Relaxed crystal structures

TaCoB2 (Pnma), relaxed in PBE:
{"group": "Pnma", "cell": {"a": 5.362, "b": 3.265, "c": 8.749}, "sites": [["Ta", "4c", 0.1348, 0.75, 0.1376], ["Co", "4c", 0.1357, 0.75, 0.4371], ["B", "4c", -0.0296, 0.25, 0.3325], ["B", "4c", 0.3034, 0.25, 0.34]]}

ReCoB (Pnma), relaxed in PBE:
{"group": "Pnma", "cell": {"a": 5.608, "b": 3.297, "c": 6.481}, "sites": [["Re", "4c", 0.0291, 0.25, 0.1713], ["Co", "4c", 0.1452, 0.25, 0.5563], ["B", "4c", 0.2686, 0.25, 0.8754]]}

Ta3Co2B5 (C2/m), relaxed in PBE:
{"group": "C2/m", "cell": {"a": 9.022, "b": 3.268, "c": 13.851, "beta": 102.37}, "sites": [["Ta", "4i", 0.1193, 0.5, 0.9242], ["Ta", "4i", 0.917, 0.5, 0.69], ["Ta", "4i", 0.1629, 0.5, 0.5536], ["Co", "4i", 0.826, 0.5, 0.8738], ["Co", "4i", 0.2132, 0.5, 0.7476], ["B", "4i", 0.9155, 0, 0.9533], ["B", "4i", 0.9326, 0, 0.8271], ["B", "4i", 0.1032, 0, 0.7911], ["B", "4i", 0.1195, 0, 0.6665], ["B", "4i", 0.961, 0, 0.5624]]}

Ta3Co2B4 (C2/m), relaxed in PBE:
{"group": "C2/m", "cell": {"a": 8.835, "b": 3.252, "c": 13.606, "beta": 105.75}, "sites": [["Ta", "4i", 0.9893, 0.5, 0.1274], ["Ta", "4i", 0.3407, 0.5, 0.2658], ["Ta", "4i", 0.1722, 0.5, 0.5604], ["Co", "4i", 0.2389, 0.5, 0.0631], ["Co", "4i", 0.0823, 0.5, 0.347], ["B", "4i", 0.1, 0, 0.0195], ["B", "4i", 0.2101, 0, 0.15], ["B", "4i", 0.1297, 0, 0.2597], ["B", "4i", 0.0328, 0, 0.4391]]}

Ta2WCo2B4 (C2/m), relaxed in PBE:
{"group": "C2/m", "cell": {"a": 8.788, "b": 3.226, "c": 13.508, "beta": 105.84}, "sites": [["Ta", "4i", 0.9918, 0.5, 0.1306], ["W", "4i", 0.3372, 0.5, 0.2669], ["Ta", "4i", 0.1723, 0.5, 0.5628], ["Co", "4i", 0.2401, 0.5, 0.0642], ["Co", "4i", 0.0806, 0.5, 0.347], ["B", "4i", 0.0999, 0, 0.0197], ["B", "4i", 0.2118, 0, 0.1518], ["B", "4i", 0.1305, 0, 0.2615], ["B", "4i", 0.0331, 0, 0.4382]]}

Ta2CoB2 (Immm), relaxed in PBE:
{"group": "Immm", "cell": {"a": 7.292, "b": 4.68, "c": 3.248}, "sites": [["Ta", "4f", 0.2076, 0.5, 0], ["Co", "2a", 0, 0, 0], ["B", "4h", 0, 0.2969, 0.5]]}
